Relaxed point defects in Ca3S2As2AlLi (R3m)

Each is one defect in a periodic cell, named by the atoms that it adds and removes. Nearby atoms may have rearranged, and its site needn't be the most stable one. Unless it was free, the lattice is the bulk crystal's, which may come from another functional.

One S vacancy (Al7As14Ca21Li7S13), relaxed in r2SCAN+rVV10:
62
Lattice="10.2424 -3.5481 0 -8.1939 -7.0962 0 -16.3879 -18.9231 -13.4685" pbc="T T T"
S -18.437 -24.838 -11.832
S -14.338 -24.837 -11.832
S -10.235 -24.84 -11.831
S -16.388 -21.287 -11.833
S -12.297 -21.293 -11.831
S -8.195 -21.281 -11.831
S -14.34 -17.74 -11.826
Ca -12.29 -23.656 -10.301
Ca -18.434 -20.103 -10.301
Ca -14.341 -20.105 -10.299
Ca -10.245 -20.106 -10.301
Ca -6.145 -20.105 -10.299
Ca -12.29 -16.559 -10.3
Ca -8.193 -16.557 -10.311
As -12.291 -18.924 -8.352
As -8.194 -18.922 -8.354
As -14.342 -15.377 -8.352
As -10.242 -15.375 -8.354
As -6.146 -15.373 -8.354
As -2.046 -15.377 -8.353
As -16.388 -18.923 -8.347
Al -14.341 -17.742 -7.337
Al -10.242 -17.74 -7.343
Al -6.147 -17.74 -7.346
Al -12.291 -14.193 -7.346
Al -8.194 -14.191 -7.338
Al -4.097 -14.192 -7.346
Al 0.002 -14.192 -7.338
Li -10.241 -15.376 -5.652
Li -6.147 -15.375 -5.654
Li -2.048 -15.374 -5.654
Li -4.097 -11.826 -5.652
Li -0.002 -11.827 -5.652
Li -6.145 -8.28 -5.654
Li -8.194 -11.827 -5.635
As -12.291 -14.193 -4.982
As -8.194 -14.191 -4.972
As -4.096 -14.193 -4.983
As -10.241 -10.645 -4.972
As -6.147 -10.645 -4.971
As -2.048 -10.644 -4.98
As 2.048 -10.643 -4.982
Ca -6.13 -13.019 -3.285
Ca -2.045 -13.01 -3.279
Ca -4.099 -9.464 -3.279
Ca -0.001 -9.458 -3.279
Ca 4.097 -9.462 -3.282
Ca -8.194 -9.444 -3.285
Ca -2.064 -5.922 -3.286
S 0.002 -11.826 -1.588
S -6.147 -8.279 -1.589
S -2.05 -8.278 -1.588
S 2.049 -8.278 -1.589
S -4.096 -4.732 -1.589
S 4.097 -4.733 -1.588
Ca 2.049 -10.644 -0.055
Ca -4.098 -7.096 -0.055
Ca 0 -7.094 -0.059
Ca 4.097 -7.097 -0.055
Ca -2.047 -3.549 -0.059
Ca 2.047 -3.549 -0.059
Ca 6.145 -3.548 -0.056
